Relaxed structures: P4/mmm TiAl(110) on Fddd Sc2Te3(001)

6 cells of TiAl(110) on 2 of Sc2Te3(001), with [001] along [100]; the film is strained by +1.7% and −1.8% in the plane and +0.2% along its normal. The learned potential PET-MAD placed the film on the substrate, for up to three pairs of terminations. DFT then relaxed up to 6 Å on each side of the interface, with the rest of the substrate held and the rest of the film rigid, and the same atoms of each slab alone.

The interface (36 Al, 32 Sc, 48 Te and 36 Ti atoms), relaxed in r2SCAN+rVV10:
152
Lattice="-4.7678 6.7459 0 -9.5447 -6.7459 0 0 0 50.4" pbc="T T F"
Te -9.681 -1.777 7.675
Te -2.524 -1.777 7.675
Te -11.783 1.778 7.679
Te -4.627 1.778 7.679
Sc -11.927 -3.367 8.224
Sc -4.771 -3.367 8.224
Sc -8.351 -3.371 9.723
Sc -10.735 0.004 9.722
Sc -3.579 0.004 9.722
Sc -5.963 3.374 9.723
Te -13.184 -1.579 9.93
Te -6.028 -1.579 9.93
Te -8.289 1.582 9.93
Te -1.132 1.582 9.93
Te -7.147 -5.038 11.846
Te -9.549 -1.707 11.847
Te -4.759 1.708 11.846
Te -7.16 5.039 11.847
Sc -11.928 -3.37 11.916
Sc -4.771 -3.37 11.916
Te -5.963 -1.687 13.924
Te -8.349 1.687 13.924
Te -1.193 1.687 13.924
Te -3.575 5.059 13.924
Sc -8.351 -3.373 13.952
Sc -5.962 3.373 13.952
Sc -4.772 -3.373 15.972
Te -9.56 -1.661 15.981
Te -2.404 -1.661 15.981
Sc -7.156 0 15.991
Sc 0 0 15.991
Te -11.909 1.661 15.981
Te -4.752 1.661 15.981
Sc -2.384 3.373 15.972
Sc -8.351 -3.373 18.01
Te -5.965 -1.685 18.038
Te -8.348 1.685 18.038
Te -1.192 1.685 18.038
Sc -5.962 3.373 18.01
Te -3.576 5.061 18.038
Te -7.159 -5.058 20.105
Te -9.542 -1.688 20.105
Sc -7.156 0 20.134
Sc 0 0 20.134
Te -4.771 1.688 20.105
Te -7.154 5.058 20.105
Sc -8.351 -3.373 22.153
Te -5.947 -1.711 22.162
Sc -10.734 0 22.172
Sc -3.578 0 22.172
Te -8.366 1.711 22.162
Te -1.21 1.712 22.162
Sc -5.962 3.373 22.153
Te -3.558 5.034 22.162
Te -9.543 -1.686 24.22
Te -2.387 -1.686 24.22
Sc -7.156 0 24.191
Sc 0 0 24.191
Te -11.925 1.686 24.22
Te -4.769 1.686 24.22
Te -13.09 -1.697 26.176
Te -1.223 1.696 26.176
Te -5.982 -1.694 26.326
Sc -10.714 0.017 26.299
Sc -3.598 -0.017 26.299
Te -8.33 1.692 26.327
Sc -2.384 3.372 28.185
Sc -4.768 6.745 28.165
Te -7.171 -5.017 28.346
Te -7.141 5.015 28.345
Te -9.521 -1.718 28.35
Sc -7.156 -0.002 28.37
Te -4.792 1.715 28.352
Sc -9.54 3.372 28.364
Te -10.588 -4.959 30.158
Te -3.724 4.957 30.157
Sc -10.943 -0.145 30.284
Sc -3.369 0.141 30.285
Te -5.853 -1.62 30.545
Te -8.459 1.616 30.545
Ti -7.459 -2.746 32.839
Ti -6.855 2.739 32.839
Al -10.283 -2.173 32.881
Ti -13.092 -1.669 32.878
Al -1.684 -1.154 32.882
Ti -4.469 -0.633 32.948
Ti -9.845 0.626 32.947
Al -12.629 1.146 32.882
Ti -1.222 1.661 32.878
Al -4.03 2.165 32.881
Al -7.157 -0.004 33.053
Al -9.541 3.369 33.054
Ti -9.13 -3.927 34.843
Al -2.384 3.369 34.767
Ti -5.183 3.92 34.844
Al -4.768 6.742 34.767
Al -6.375 -4.503 34.855
Al -8.753 -1.138 34.855
Ti -11.528 -0.565 34.906
Ti -2.785 0.557 34.906
Al -5.561 1.13 34.855
Al -7.939 4.495 34.855
Ti -5.971 -1.694 34.951
Ti -8.343 1.686 34.951
Al -7.968 -5.629 36.83
Ti -10.731 -5.059 36.847
Al -10.346 -2.265 36.83
Al -3.967 2.257 36.83
Ti -3.582 5.051 36.847
Al -6.345 5.621 36.83
Ti -7.576 -2.83 36.88
Ti -4.362 -0.558 36.883
Al -7.157 -0.004 36.855
Ti -9.952 0.549 36.883
Ti -6.737 2.821 36.88
Al -9.54 3.369 36.855
Ti -9.146 -3.94 38.815
Ti -5.965 -1.691 38.815
Al -8.747 -1.128 38.819
Ti -11.53 -0.567 38.815
Ti -2.783 0.558 38.815
Al -5.566 1.121 38.819
Ti -8.348 1.682 38.815
Al -11.131 2.245 38.819
Al -2.384 3.37 38.819
Ti -5.167 3.931 38.815
Al -7.949 4.494 38.819
Al -4.768 6.743 38.819
Ti -7.556 -2.814 40.789
Al -10.338 -2.251 40.817
Ti -4.374 -0.565 40.789
Al -7.157 -0.002 40.817
Ti -9.94 0.559 40.789
Al -12.722 1.122 40.817
Ti -1.192 1.683 40.789
Al -3.975 2.246 40.817
Ti -6.758 2.808 40.789
Al -9.541 3.37 40.817
Ti -3.576 5.056 40.789
Al -6.359 5.619 40.817
Ti -9.152 -3.939 42.755
Ti -5.97 -1.69 42.755
Al -8.751 -1.128 42.756
Ti -11.536 -0.566 42.755
Ti -2.789 0.559 42.755
Al -5.569 1.121 42.756
Ti -8.354 1.683 42.755
Al -11.134 2.245 42.756
Al -2.387 3.369 42.756
Ti -5.173 3.932 42.755
Al -7.953 4.493 42.756
Al -4.771 6.742 42.756

The strained slab of P4/mmm TiAl(110) alone (36 Al and 36 Ti atoms), relaxed in r2SCAN+rVV10:
72
Lattice="-4.7678 6.7459 0 -9.5447 -6.7459 0 0 0 23.04" pbc="T T F"
Ti -7.559 -2.818 6.61
Al -10.342 -2.256 6.599
Ti -4.379 -0.57 6.61
Al -7.161 -0.007 6.599
Ti -9.944 0.555 6.61
Al -12.726 1.117 6.599
Ti -1.197 1.679 6.61
Al -3.979 2.241 6.599
Ti -6.763 2.803 6.61
Al -9.545 3.366 6.599
Ti -3.581 5.052 6.61
Al -6.363 5.614 6.599
Al -8.751 -1.131 8.511
Al -5.569 1.118 8.511
Al -11.135 2.242 8.511
Al -2.388 3.366 8.511
Al -7.953 4.491 8.511
Al -4.771 6.739 8.511
Ti -9.149 -3.942 8.57
Ti -5.968 -1.693 8.571
Ti -11.533 -0.569 8.57
Ti -2.786 0.556 8.57
Ti -8.352 1.68 8.57
Ti -5.17 3.929 8.57
Ti -7.558 -2.817 10.546
Al -10.341 -2.255 10.528
Ti -4.376 -0.568 10.546
Al -7.159 -0.006 10.528
Ti -9.942 0.556 10.546
Al -12.724 1.118 10.528
Ti -1.195 1.68 10.547
Al -3.977 2.243 10.528
Ti -6.76 2.805 10.546
Al -9.543 3.367 10.528
Ti -3.579 5.053 10.547
Al -6.361 5.615 10.528
Ti -9.148 -3.942 12.496
Ti -5.966 -1.693 12.496
Al -8.749 -1.13 12.5
Ti -11.532 -0.569 12.496
Ti -2.785 0.556 12.496
Al -5.567 1.119 12.5
Ti -8.35 1.68 12.496
Al -11.133 2.243 12.5
Al -2.386 3.368 12.5
Ti -5.169 3.929 12.496
Al -7.951 4.492 12.5
Al -4.77 6.741 12.5
Ti -7.558 -2.816 14.47
Al -10.34 -2.253 14.498
Ti -4.376 -0.567 14.47
Al -7.159 -0.005 14.498
Ti -9.942 0.557 14.47
Al -12.724 1.12 14.498
Ti -1.194 1.681 14.47
Al -3.977 2.244 14.498
Ti -6.76 2.806 14.47
Al -9.543 3.368 14.498
Ti -3.578 5.054 14.47
Al -6.361 5.617 14.498
Ti -9.154 -3.941 16.436
Ti -5.972 -1.692 16.436
Al -8.752 -1.13 16.437
Ti -11.538 -0.568 16.436
Ti -2.791 0.557 16.436
Al -5.571 1.119 16.437
Ti -8.356 1.681 16.436
Al -11.136 2.243 16.437
Al -2.389 3.367 16.437
Ti -5.175 3.93 16.436
Al -7.955 4.491 16.437
Al -4.773 6.74 16.437
